Relaxed structures from a DFT study of an N vacancy near the interface of Si3N4 on the polar faces of Al0.25Ga0.75N

They can include metastable forms and reference structures, such as a clean host or a free molecule. Learned potentials proposed many of the starting structures, and made any amorphous part.

A reaction's end (Al20Ga55H22N145Si50, charge +2), relaxed in r2SCAN:
292
Lattice="11.4786 0 0 -0.4415 11.4701 0 -0.3003 -0.2072 23.7841" pbc="T T T"
H 7.218 10.347 0.026
N 10.197 1.194 0.474
N 0.041 6.623 0.548
N 9.174 4.401 0.685
N 6.985 1.985 0.78
N 3.83 2.716 0.84
N 0.746 3.514 0.844
N 6.081 5.027 0.761
N 2.12 8.902 0.844
N 10.558 9.679 0.82
N 4.306 11.087 0.795
N 3.095 5.809 0.945
N 8.297 7.37 0.916
N 5.235 8.046 0.905
N 1.632 0.418 0.956
N 7.458 10.428 1.004
Ga 8.736 2.498 1.235
Ga 10.132 7.857 1.324
Al 9.241 10.967 1.301
Ga 6.534 0.29 1.433
Ga 3.355 0.898 1.442
Al 0.397 1.677 1.357
Ga 5.685 3.194 1.396
Ga 10.948 4.869 1.399
Ga 7.829 5.571 1.435
Al 4.757 6.274 1.443
Ga 1.788 7.054 1.374
Al 0.832 10.189 1.411
Ga 2.573 4.102 1.45
Ga 6.979 8.636 1.531
Ga 3.896 9.333 1.496
N 8.776 2.531 3.247
N 9.213 10.947 3.225
N 0.345 1.768 3.273
N 10.953 4.858 3.31
N 10.089 7.852 3.29
N 0.848 10.086 3.329
N 6.516 0.225 3.377
N 3.479 0.97 3.39
N 5.652 3.337 3.355
N 2.565 4.072 3.401
N 7.812 5.558 3.362
N 4.814 6.342 3.37
N 1.726 7.126 3.375
N 6.934 8.625 3.443
N 3.885 9.333 3.425
Ga 1.67 0.459 3.902
Ga 10.078 1.257 3.92
Ga 6.986 2.033 3.924
Ga 9.189 4.301 3.94
Al 3.033 5.844 3.915
Ga 10.53 9.66 3.914
Ga 3.893 2.774 3.975
Ga 0.794 3.537 3.951
Al 6.075 5.073 3.967
Ga -0.043 6.622 3.977
Ga 8.315 7.353 3.96
Al 5.205 8.09 4.006
Al 2.126 8.869 3.99
Ga 7.439 10.444 3.951
Ga 4.333 11.158 4.021
N 1.674 0.487 5.892
N 10.07 1.257 5.875
N 6.968 1.986 5.901
N 3.881 2.784 5.923
N 0.76 3.579 5.91
N 9.235 4.328 5.899
N 6.088 5.069 5.86
N 2.986 5.87 5.853
N -0.045 6.582 5.938
N 8.31 7.379 5.904
N 5.175 8.15 5.893
N 2.147 8.876 5.906
N 10.511 9.672 5.88
N 7.394 10.474 5.91
N 4.353 11.153 5.978
Al 6.529 0.242 6.512
Ga 3.448 0.997 6.523
Ga 0.354 1.778 6.509
Ga 8.739 2.531 6.496
Ga 5.653 3.288 6.526
Ga 2.554 4.078 6.507
Al 10.963 4.829 6.508
Ga 7.853 5.579 6.488
Ga 4.76 6.345 6.514
Al 1.703 7.114 6.475
Ga 10.086 7.882 6.496
Ga 6.958 8.665 6.492
Al 3.886 9.393 6.502
Ga 0.808 10.171 6.509
Ga 9.176 10.95 6.498
N 6.511 0.255 8.424
N 8.733 2.543 8.448
N 10.97 4.833 8.417
N 7.802 5.581 8.436
N 1.705 7.125 8.386
N 10.068 7.914 8.45
N 3.911 9.369 8.408
N 3.416 1.05 8.492
N 0.375 1.763 8.479
N 5.612 3.323 8.496
N 2.593 4.046 8.485
N 4.808 6.354 8.493
N 6.92 8.653 8.452
N 0.809 10.228 8.539
N 9.16 10.963 8.454
Al 1.695 0.552 9.041
Ga 9.178 4.347 9.02
Ga -0.065 6.634 9.012
Ga 8.277 7.378 9.009
Al 5.202 8.127 9.037
Ga 2.155 8.887 9.024
Ga 4.291 11.184 9.043
Ga 10.061 1.275 9.071
Ga 6.96 2.035 9.077
Al 3.884 2.799 9.089
Ga 0.82 3.563 9.106
Al 6.088 5.066 9.056
Ga 3.011 5.843 9.084
Ga 10.461 9.703 9.061
Ga 7.387 10.443 9.062
N 8.312 7.405 10.932
N 5.168 8.146 10.945
N 1.649 0.567 10.959
N 10.049 1.329 11.023
N 3.881 2.807 11.005
N 9.188 4.356 10.956
N 6.107 5.044 10.966
N -0.027 6.696 10.963
N 7.388 10.445 11.031
N 4.236 11.107 10.992
N 7.023 2.021 11.06
N 0.805 3.548 11.122
N 2.942 5.904 11.057
N 2.138 8.9 11.098
N 10.445 9.768 11.103
Ga 0.79 10.235 11.252
Ga 10.959 4.903 11.523
Ga 6.44 0.217 11.586
Al 0.317 1.77 11.618
Al 8.774 2.614 11.557
Ga 5.654 3.261 11.628
Ga 7.849 5.641 11.6
Ga 4.771 6.324 11.569
Al 1.659 7.154 11.607
Ga 10.059 7.92 11.581
Ga 6.962 8.634 11.566
Al 3.909 9.354 11.621
Ga 3.435 1.008 11.681
Ga 9.076 11.076 11.712
Ga 2.592 4.093 11.777
H 3.501 1.039 13.25
H 0.276 1.51 13.191
N 6.102 0.043 13.431
N 8.991 2.938 13.366
N 10.849 5.213 13.482
N 8.116 5.774 13.525
N 4.971 6.182 13.478
N 10.014 7.842 13.491
N 6.986 8.303 13.461
N 1.474 7.201 13.638
N 4.018 8.826 13.639
N 5.577 3.17 13.739
N 2.923 4.394 13.678
N 9.048 -0.036 13.767
H 1.977 6.303 13.844
H 6.551 3.443 13.929
H 0.026 4.528 13.899
Si 9.176 4.545 13.955
Si 8.401 7.428 14.027
H 4.314 9.756 13.994
Si 5.497 7.668 14.084
Si 4.561 4.704 14.231
Si -0.28 6.839 14.18
H 0.505 2.606 14.267
H 9.344 10.908 14.277
Si 5.695 1.375 14.501
Si 8.912 1.695 14.536
Si 6.983 11.172 14.479
Si 2.464 8.451 14.573
N 0.609 3.319 15.004
N 7.34 1.383 15.142
Si 2.206 3.872 15.146
Si 1.095 10.342 15.247
N 1.684 0.59 15.285
N 10.826 10.464 15.518
N 9.261 4.234 15.609
N 10.205 1.732 15.694
N 3.411 2.708 15.668
N 8.497 7.858 15.727
N 4.73 0.448 15.784
N 5.728 7.659 15.783
N 6.627 10.177 15.796
N -0.37 6.784 15.902
Si 0.006 0.671 16.036
Si 10.679 3.363 16.038
N 4.709 4.842 15.955
Si 3.094 1.135 16.117
N 1.961 5.242 16.249
N 2.875 7.951 16.154
H 9.083 4.993 16.257
Si 7.078 8.595 16.324
Si 4.557 3.337 16.839
Si 9.811 7.568 16.795
Si 4.462 7.894 16.849
Si 5.325 10.856 16.818
N 1.36 9.959 16.943
H 6.484 2.098 16.973
Si 0.513 5.711 17.044
Si 3.455 5.392 17.084
Si -0.318 10.136 17.209
N 4.306 9.553 17.435
N -0.37 4.163 17.468
N 5.715 2.367 17.59
Si 2.596 9.109 17.624
N 2.577 1.344 17.736
H 6.844 6.014 17.701
N -0.13 0.273 17.801
N 10.309 8.879 17.836
N 3.49 3.976 18.038
N 9.425 6.39 17.96
N 4.12 6.657 18.015
N 7.108 8.758 18.031
N 6.874 0.118 18.06
H 2.083 0.575 18.166
N 0.638 6.72 18.469
H 8.728 2.11 18.568
Si 7.949 5.955 18.671
Si 2.69 2.696 18.784
Si 7.394 10.353 18.77
N 9.673 2.175 18.936
Si 10.081 3.853 18.913
Si 5.9 1.265 19.039
Si 10.393 0.66 19.247
N 8.377 4.391 19.215
Si 10.594 6.479 19.253
N 2.174 8.784 19.303
N 9.009 10.654 19.366
Si 10.124 9.267 19.541
Si 6.531 8.106 19.607
Si 4.313 6.24 19.737
N 4.991 -0.116 19.829
N 1.345 2.99 19.837
N 3.887 2.238 19.912
N 10.961 4.936 19.935
Si 1.63 7.214 19.859
N 5.451 4.864 20.031
N 7.522 6.833 20.114
N 2.595 5.811 20.162
N 9.923 7.736 20.197
N 4.927 7.898 20.171
N 6.667 9.734 20.201
N 6.43 2.443 20.255
Si 7.132 4.012 20.317
N 2.162 0.287 20.366
Si 1.154 4.611 20.492
N -0.008 9.862 20.483
Si 1.74 10.031 20.504
Si 4.916 3.33 20.618
Si 3.793 0.705 20.661
Si 4.804 9.708 20.701
Si 1.143 1.563 20.919
N 11.004 0.916 20.982
H -0.367 10.699 20.968
Si 8.714 7.341 21.347
N 0.723 7.333 21.445
H 0.187 8.2 21.4
N 3.157 9.86 21.588
Si 7.285 10.073 21.8
N 8.384 0.263 22.014
N 7.35 4.306 22.047
N 0.786 4.8 22.197
N 9.561 5.997 22.224
N 8.229 8.721 22.189
H 7.577 0.812 22.335
N 4.086 0.937 22.334
N 4.496 3.631 22.258
N 5.553 10.139 22.291
Si 9.816 1.239 22.373
N 1.67 2.267 22.406
N 10.11 3.014 22.376
H 5.463 6.128 22.381
Si -0.153 6.211 22.523
Si 8.961 4.382 22.698
Si 5.758 4.741 22.792
Si 4.068 10.827 22.837
Si 3.422 2.399 22.908
Si 0.369 3.324 22.905
H 1.9 8.676 23.607
H 10.21 9.447 23.579
H 7.94 7.33 23.689
H 4.959 7.899 23.668

A reaction's end (Al20Ga55H22N145Si50, charge +2), relaxed in r2SCAN:
292
Lattice="11.4786 0 0 -0.4415 11.4701 0 -0.3003 -0.2072 23.7841" pbc="T T T"
H 7.218 10.346 0.026
N 10.195 1.197 0.476
N 0.041 6.627 0.547
N 9.173 4.404 0.685
N 6.983 1.986 0.778
N 3.83 2.717 0.841
N 0.746 3.517 0.844
N 6.082 5.029 0.763
N 2.119 8.904 0.843
N 10.556 9.682 0.819
N 4.305 11.087 0.794
N 3.095 5.811 0.94
N 8.296 7.372 0.916
N 5.234 8.047 0.905
N 1.631 0.42 0.951
N 7.457 10.43 1.004
Ga 8.732 2.502 1.241
Ga 10.131 7.86 1.326
Al 9.24 10.968 1.305
Ga 6.534 0.291 1.436
Ga 3.352 0.899 1.444
Al 0.398 1.679 1.36
Ga 5.685 3.195 1.4
Ga 10.948 4.871 1.401
Ga 7.828 5.574 1.439
Al 4.756 6.275 1.444
Ga 1.789 7.055 1.374
Al 0.831 10.191 1.411
Ga 2.574 4.105 1.453
Ga 6.977 8.636 1.533
Ga 3.895 9.333 1.497
N 8.774 2.531 3.248
N 9.212 10.948 3.226
N 0.345 1.768 3.274
N 10.952 4.857 3.31
N 10.088 7.852 3.289
N 0.846 10.087 3.327
N 6.515 0.225 3.377
N 3.477 0.97 3.39
N 5.651 3.336 3.357
N 2.565 4.072 3.401
N 7.811 5.557 3.364
N 4.812 6.341 3.368
N 1.726 7.125 3.373
N 6.933 8.624 3.443
N 3.884 9.332 3.423
Ga 1.669 0.458 3.907
Ga 10.077 1.257 3.922
Ga 6.984 2.032 3.928
Ga 9.188 4.302 3.944
Al 3.033 5.843 3.918
Ga 10.529 9.66 3.916
Ga 3.891 2.774 3.978
Ga 0.794 3.537 3.954
Al 6.073 5.072 3.97
Ga -0.044 6.621 3.978
Ga 8.314 7.353 3.963
Al 5.204 8.089 4.007
Al 2.124 8.868 3.989
Ga 7.437 10.443 3.954
Ga 4.332 11.156 4.022
N 1.673 0.484 5.894
N 10.069 1.255 5.876
N 6.968 1.984 5.903
N 3.879 2.781 5.924
N 0.759 3.577 5.912
N 9.234 4.325 5.9
N 6.086 5.067 5.862
N 2.985 5.866 5.851
N -0.047 6.579 5.934
N 8.309 7.377 5.904
N 5.174 8.146 5.892
N 2.147 8.873 5.902
N 10.51 9.67 5.88
N 7.393 10.472 5.911
N 4.353 11.15 5.977
Al 6.527 0.239 6.514
Ga 3.447 0.993 6.525
Ga 0.353 1.776 6.511
Ga 8.739 2.529 6.5
Ga 5.652 3.286 6.528
Ga 2.554 4.078 6.513
Al 10.962 4.829 6.511
Ga 7.851 5.577 6.491
Ga 4.756 6.342 6.519
Al 1.702 7.11 6.475
Ga 10.085 7.878 6.498
Ga 6.956 8.661 6.494
Al 3.884 9.389 6.503
Ga 0.808 10.165 6.511
Ga 9.175 10.947 6.5
N 6.509 0.251 8.426
N 10.969 4.832 8.418
N 7.798 5.576 8.435
N 1.703 7.118 8.378
N 10.066 7.908 8.448
N 3.911 9.364 8.405
N 3.415 1.043 8.493
N 0.375 1.76 8.482
N 8.733 2.539 8.452
N 5.611 3.317 8.497
N 2.593 4.043 8.488
N 4.803 6.348 8.495
N 6.918 8.649 8.451
N 0.809 10.218 8.533
N 9.158 10.96 8.457
Al 1.692 0.539 9.033
Ga 9.178 4.347 9.022
Ga -0.06 6.634 9.025
Ga 8.276 7.374 9.011
Al 5.2 8.121 9.039
Ga 2.158 8.871 9.032
Ga 4.29 11.174 9.043
Ga 10.061 1.272 9.072
Ga 6.959 2.031 9.079
Al 3.882 2.794 9.089
Ga 0.819 3.564 9.107
Al 6.083 5.062 9.056
Ga 3.001 5.846 9.1
Ga 10.46 9.694 9.059
Ga 7.383 10.436 9.062
N 8.305 7.401 10.93
N 5.165 8.137 10.945
N 1.644 0.548 10.95
N 10.054 1.325 11.033
N 3.88 2.795 11.005
N 9.186 4.354 10.956
N 6.1 5.036 10.964
N -0.027 6.697 10.964
N 7.383 10.44 11.034
N 4.237 11.097 10.995
N 7.027 2.015 11.063
N 0.802 3.544 11.125
N 2.93 5.904 11.066
N 2.144 8.885 11.073
N 10.444 9.762 11.097
Ga 0.796 10.205 11.241
Ga 10.958 4.913 11.525
Ga 6.438 0.212 11.587
Al 0.328 1.765 11.587
Al 8.777 2.616 11.556
Ga 5.652 3.255 11.622
Ga 7.841 5.639 11.599
Ga 4.758 6.314 11.57
Ga 10.056 7.913 11.592
Ga 6.955 8.624 11.569
Al 3.899 9.337 11.622
Ga 3.431 0.997 11.654
Al 1.646 7.152 11.706
Ga 9.077 11.063 11.696
Ga 2.589 4.1 11.782
H 3.446 1.004 13.234
H 0.356 1.497 13.182
N 6.097 0.053 13.437
N 9.004 2.943 13.366
N 10.834 5.241 13.476
N 8.095 5.768 13.523
N 4.975 6.161 13.476
N 9.973 7.853 13.493
N 6.964 8.302 13.465
N 1.364 7.353 13.592
N 3.986 8.791 13.638
N 2.958 4.295 13.666
N 9.041 -0.03 13.766
N 5.593 3.158 13.75
H 6.567 3.435 13.932
H 0.038 4.587 13.879
Si 9.184 4.564 13.947
Si 8.385 7.424 14.023
H 4.256 9.713 14.025
Si -0.234 6.9 14.145
Si 5.475 7.656 14.078
H 0.448 2.684 14.23
Si 4.561 4.686 14.222
H 1.686 1.057 14.34
H 9.331 10.904 14.265
Si 5.713 1.386 14.505
Si 8.897 1.703 14.525
Si 2.407 8.348 14.53
Si 6.978 11.165 14.477
N 0.605 3.327 15.014
Si 2.207 3.895 15.136
N 7.343 1.379 15.154
Si 1.109 10.297 15.231
N 1.719 0.619 15.265
N 10.849 10.494 15.545
N 9.25 4.252 15.605
N 10.176 1.757 15.703
N 3.4 2.703 15.697
N 8.487 7.854 15.731
N 4.753 0.447 15.804
N 5.711 7.659 15.779
N 6.635 10.174 15.8
N -0.365 6.807 15.89
Si 10.669 3.395 16.037
N 4.703 4.84 15.952
Si -0.102 0.673 16.114
Si 3.172 1.139 16.187
H 9.078 5.02 16.242
N 2.84 7.976 16.164
N 1.961 5.242 16.255
Si 7.069 8.585 16.322
Si 4.563 3.35 16.848
Si 9.819 7.575 16.781
Si 4.442 7.895 16.839
Si 5.346 10.847 16.829
N 1.415 10.086 16.945
H 6.481 2.098 16.975
Si 0.511 5.737 17.026
Si 3.449 5.395 17.082
Si -0.273 10.151 17.238
N 4.315 9.554 17.437
N -0.375 4.177 17.469
N 5.716 2.37 17.595
Si 2.604 9.133 17.608
H 6.843 6.027 17.698
N -0.141 0.287 17.827
N 2.571 1.335 17.76
N 10.348 8.888 17.835
N 3.493 3.984 18.047
N 9.425 6.409 17.958
N 4.116 6.661 18.011
N 7.109 8.761 18.031
N 6.885 0.123 18.066
H 2.163 0.55 18.245
N 0.638 6.725 18.466
H 8.721 2.121 18.579
Si 7.95 5.967 18.665
Si 2.689 2.711 18.794
Si 7.397 10.351 18.773
N 9.666 2.183 18.947
Si 10.078 3.865 18.912
Si 5.91 1.269 19.043
N 8.374 4.402 19.208
Si 10.594 6.487 19.249
Si 10.375 0.672 19.287
N 2.16 8.801 19.282
N 9.011 10.655 19.368
Si 10.129 9.271 19.541
Si 6.528 8.109 19.606
Si 4.31 6.245 19.733
N 4.991 -0.105 19.824
N 1.337 2.998 19.836
Si 1.629 7.223 19.849
N 3.877 2.248 19.924
N 10.957 4.945 19.936
N 5.45 4.87 20.029
N 7.521 6.838 20.114
N 2.593 5.82 20.16
N 9.921 7.743 20.195
N 4.923 7.904 20.168
N 6.667 9.736 20.201
N 6.431 2.451 20.254
Si 7.13 4.026 20.314
N 2.161 0.294 20.366
Si 1.148 4.621 20.492
N -0.007 9.871 20.48
Si 1.741 10.037 20.501
Si 4.916 3.337 20.621
Si 3.794 0.711 20.665
Si 4.804 9.712 20.699
Si 1.144 1.572 20.923
N 11.003 0.922 20.993
H -0.367 10.699 20.976
Si 8.713 7.346 21.346
N 0.723 7.341 21.439
H 0.184 8.206 21.397
N 3.157 9.866 21.58
Si 7.285 10.078 21.802
N 8.383 0.269 22.013
N 7.351 4.313 22.046
N 0.785 4.806 22.196
N 9.561 6.004 22.222
N 8.232 8.728 22.189
H 7.574 0.817 22.33
N 4.086 0.94 22.336
N 4.5 3.635 22.261
N 5.551 10.143 22.288
Si 9.812 1.246 22.389
N 1.672 2.275 22.405
N 10.11 3.02 22.378
H 5.465 6.132 22.383
Si -0.153 6.218 22.523
Si 8.96 4.389 22.7
Si 5.759 4.745 22.796
Si 4.068 10.83 22.839
Si 3.425 2.405 22.911
Si 0.371 3.33 22.908
H 1.898 8.677 23.606
H 10.205 9.45 23.579
H 7.938 7.329 23.689
H 4.958 7.899 23.668

A reaction's end (Al20Ga55H22N145Si50, charge +2), relaxed in r2SCAN:
292
Lattice="11.4786 0 0 -0.4415 11.4701 0 -0.3003 -0.2072 23.7841" pbc="T T T"
H 7.216 10.35 0.027
N 10.195 1.194 0.474
N 0.039 6.625 0.549
N 9.173 4.401 0.685
N 6.982 1.986 0.779
N 3.828 2.716 0.842
N 0.744 3.515 0.844
N 6.081 5.028 0.762
N 2.118 8.903 0.844
N 10.556 9.68 0.82
N 4.305 11.086 0.797
N 3.093 5.81 0.938
N 8.295 7.371 0.916
N 5.233 8.047 0.906
N 1.63 0.419 0.952
N 7.456 10.429 1.005
Ga 8.731 2.5 1.241
Ga 10.13 7.859 1.329
Al 9.239 10.967 1.307
Ga 6.532 0.291 1.438
Ga 3.352 0.898 1.446
Al 0.397 1.677 1.361
Ga 5.683 3.195 1.401
Ga 10.947 4.869 1.402
Ga 7.827 5.573 1.439
Al 4.755 6.275 1.444
Ga 1.788 7.054 1.376
Al 0.83 10.19 1.413
Ga 2.573 4.104 1.453
Ga 6.976 8.636 1.534
Ga 3.893 9.332 1.5
N 8.773 2.533 3.248
N 9.211 10.95 3.227
N 0.343 1.77 3.274
N 10.951 4.86 3.311
N 10.088 7.855 3.291
N 0.845 10.089 3.328
N 6.514 0.227 3.379
N 3.476 0.973 3.391
N 5.649 3.339 3.357
N 2.563 4.075 3.401
N 7.81 5.56 3.363
N 4.811 6.344 3.369
N 1.725 7.127 3.374
N 6.931 8.627 3.444
N 3.883 9.335 3.425
Ga 1.668 0.461 3.908
Ga 10.076 1.26 3.923
Ga 6.983 2.035 3.928
Ga 9.187 4.305 3.945
Al 3.031 5.846 3.92
Ga 10.529 9.663 3.918
Ga 3.89 2.777 3.979
Ga 0.793 3.54 3.955
Al 6.072 5.076 3.971
Ga -0.045 6.624 3.98
Ga 8.313 7.356 3.964
Al 5.202 8.091 4.008
Al 2.123 8.871 3.992
Ga 7.436 10.446 3.956
Ga 4.33 11.159 4.024
N 1.672 0.49 5.893
N 10.067 1.262 5.877
N 6.965 1.99 5.902
N 3.878 2.788 5.925
N 0.758 3.584 5.912
N 9.233 4.333 5.9
N 6.085 5.073 5.862
N 2.983 5.873 5.853
N -0.047 6.585 5.936
N 8.309 7.383 5.905
N 5.172 8.152 5.893
N 2.145 8.879 5.904
N 10.51 9.675 5.883
N 7.392 10.477 5.912
N 4.35 11.156 5.977
Al 6.525 0.246 6.513
Ga 3.445 1 6.526
Ga 0.354 1.783 6.511
Ga 8.736 2.537 6.498
Ga 5.65 3.293 6.529
Ga 2.552 4.084 6.515
Al 10.962 4.835 6.514
Ga 7.85 5.584 6.493
Ga 4.755 6.348 6.521
Al 1.701 7.117 6.479
Ga 10.085 7.884 6.501
Ga 6.955 8.666 6.494
Al 3.882 9.395 6.505
Ga 0.808 10.173 6.515
Ga 9.174 10.953 6.5
N 6.505 0.261 8.423
N 8.728 2.553 8.447
N 10.969 4.841 8.421
N 7.798 5.588 8.438
N 1.702 7.128 8.383
N 3.91 9.372 8.407
N 3.412 1.054 8.492
N 0.376 1.769 8.479
N 5.609 3.328 8.497
N 2.59 4.053 8.489
N 4.802 6.356 8.496
N 10.067 7.918 8.451
N 6.918 8.655 8.451
N 0.81 10.231 8.537
N 9.157 10.969 8.457
Al 1.692 0.554 9.043
Ga 9.177 4.357 9.024
Ga -0.061 6.643 9.031
Ga 8.278 7.384 9.015
Al 5.199 8.129 9.04
Ga 2.156 8.882 9.037
Ga 4.285 11.185 9.045
Ga 10.06 1.287 9.06
Ga 6.956 2.04 9.078
Al 3.88 2.804 9.091
Ga 0.817 3.571 9.113
Al 6.083 5.072 9.058
Ga 3 5.854 9.103
Ga 10.463 9.706 9.058
Ga 7.377 10.445 9.053
N 8.313 7.414 10.938
N 5.168 8.145 10.946
N 1.645 0.569 10.961
N 10.046 1.346 11.012
N 3.877 2.809 11.002
N 9.185 4.368 10.958
N 6.104 5.047 10.967
N -0.027 6.71 10.974
N 7.373 10.45 11.023
N 4.23 11.108 10.994
N 7.021 2.025 11.062
N 0.799 3.553 11.128
N 2.93 5.916 11.068
N 2.143 8.899 11.081
N 10.446 9.78 11.1
Ga 0.8 10.228 11.252
Ga 10.959 4.92 11.528
Ga 6.429 0.223 11.585
Al 0.315 1.774 11.614
Al 8.77 2.628 11.554
Ga 5.647 3.265 11.624
Ga 7.843 5.65 11.602
Ga 4.758 6.322 11.572
Ga 10.063 7.933 11.597
Ga 6.957 8.636 11.566
Al 3.902 9.348 11.621
Ga 9.066 11.088 11.648
Ga 3.43 1.014 11.678
Al 1.65 7.164 11.709
Ga 2.586 4.108 11.783
H 0.261 1.489 13.188
H 3.502 1.04 13.254
N 6.078 0.052 13.432
N 8.986 2.962 13.363
N 10.84 5.25 13.484
N 8.115 5.791 13.531
N 4.986 6.164 13.477
N 9.995 7.893 13.515
N 6.978 8.314 13.464
N 1.372 7.368 13.6
N 4.009 8.788 13.639
N 8.998 0.019 13.728
N 5.579 3.163 13.741
N 2.952 4.315 13.664
H 6.555 3.425 13.933
H 0.039 4.584 13.884
Si 9.189 4.571 13.952
Si 8.396 7.441 14.022
H 4.273 9.714 14.021
Si 5.492 7.656 14.076
Si 4.555 4.69 14.221
Si -0.219 6.9 14.153
H 9.325 10.994 14.168
H 0.492 2.609 14.251
Si 5.66 1.384 14.496
Si 8.874 1.731 14.533
Si 2.443 8.338 14.536
Si 6.953 11.188 14.476
N 0.604 3.304 15.003
N 7.311 1.394 15.147
Si 2.202 3.88 15.125
H 10.201 9.783 15.129
Si 1.235 10.324 15.248
N 1.643 0.577 15.34
N -0.577 10.404 15.531
N 9.25 4.223 15.604
N 10.186 1.715 15.689
N 3.394 2.702 15.686
N 8.514 7.905 15.728
N 4.704 0.436 15.794
N 5.742 7.648 15.778
N 6.625 10.185 15.796
N -0.367 6.798 15.897
Si 10.676 3.363 16.027
N 4.701 4.834 15.951
Si -0.001 0.696 16.062
Si 3.081 1.141 16.148
N 2.875 7.932 16.159
H 9.072 4.971 16.263
N 1.955 5.228 16.253
Si 7.074 8.603 16.324
Si 4.548 3.336 16.842
Si 9.818 7.552 16.794
Si 4.47 7.872 16.836
Si 5.317 10.851 16.821
H 6.468 2.089 16.969
Si 0.511 5.718 17.028
N 1.422 9.987 16.971
Si 3.446 5.389 17.077
Si -0.219 10.128 17.31
N 4.327 9.53 17.439
N -0.38 4.163 17.46
N 5.705 2.36 17.592
Si 2.63 9.076 17.633
H 6.839 6.012 17.699
N -0.128 0.266 17.792
N 2.57 1.349 17.762
N 10.327 8.885 17.828
N 3.492 3.982 18.047
N 9.418 6.391 17.962
N 4.122 6.65 18.016
N 7.114 8.758 18.032
N 6.871 0.117 18.06
H 2.14 0.567 18.231
H 8.734 2.101 18.532
N 0.634 6.716 18.469
Si 7.942 5.951 18.672
Si 2.69 2.709 18.795
Si 7.386 10.352 18.77
N 9.671 2.168 18.921
Si 10.078 3.851 18.904
Si 5.898 1.264 19.038
N 8.373 4.386 19.21
Si 10.382 0.66 19.26
Si 10.593 6.472 19.253
N 2.179 8.773 19.306
N 9.005 10.652 19.358
Si 10.108 9.26 19.543
Si 6.528 8.104 19.606
Si 4.313 6.234 19.736
N 4.985 -0.116 19.826
N 1.337 2.991 19.84
N 3.876 2.242 19.928
N 10.955 4.929 19.933
Si 1.628 7.206 19.861
N 5.452 4.86 20.033
N 7.518 6.83 20.114
N 2.593 5.807 20.166
N 9.918 7.731 20.194
N 4.925 7.895 20.171
N 6.665 9.732 20.201
N 6.427 2.438 20.256
Si 7.13 4.008 20.317
N 2.16 0.282 20.371
N -0.009 9.868 20.447
Si 1.148 4.609 20.495
Si 1.746 10.025 20.504
Si 4.915 3.329 20.625
Si 3.792 0.705 20.666
Si 4.802 9.705 20.703
Si 1.143 1.564 20.921
H -0.365 10.705 20.935
N 11.002 0.914 20.976
Si 8.71 7.336 21.348
N 0.717 7.333 21.444
H 0.175 8.195 21.395
N 3.156 9.856 21.589
Si 7.283 10.072 21.802
N 8.383 0.262 22.011
N 7.351 4.302 22.047
N 0.78 4.8 22.198
N 9.558 5.995 22.222
N 8.233 8.723 22.184
H 7.574 0.812 22.327
N 4.085 0.934 22.337
N 4.498 3.63 22.263
N 5.551 10.137 22.291
Si 9.811 1.238 22.382
N 1.669 2.267 22.406
N 10.109 3.011 22.375
H 5.467 6.126 22.38
Si -0.157 6.211 22.529
Si 8.959 4.38 22.7
Si 5.759 4.74 22.796
Si 4.068 10.826 22.842
Si 3.423 2.399 22.912
Si 0.368 3.323 22.909
H 1.899 8.678 23.608
H 10.205 9.449 23.58
H 7.938 7.329 23.69
H 4.957 7.901 23.669
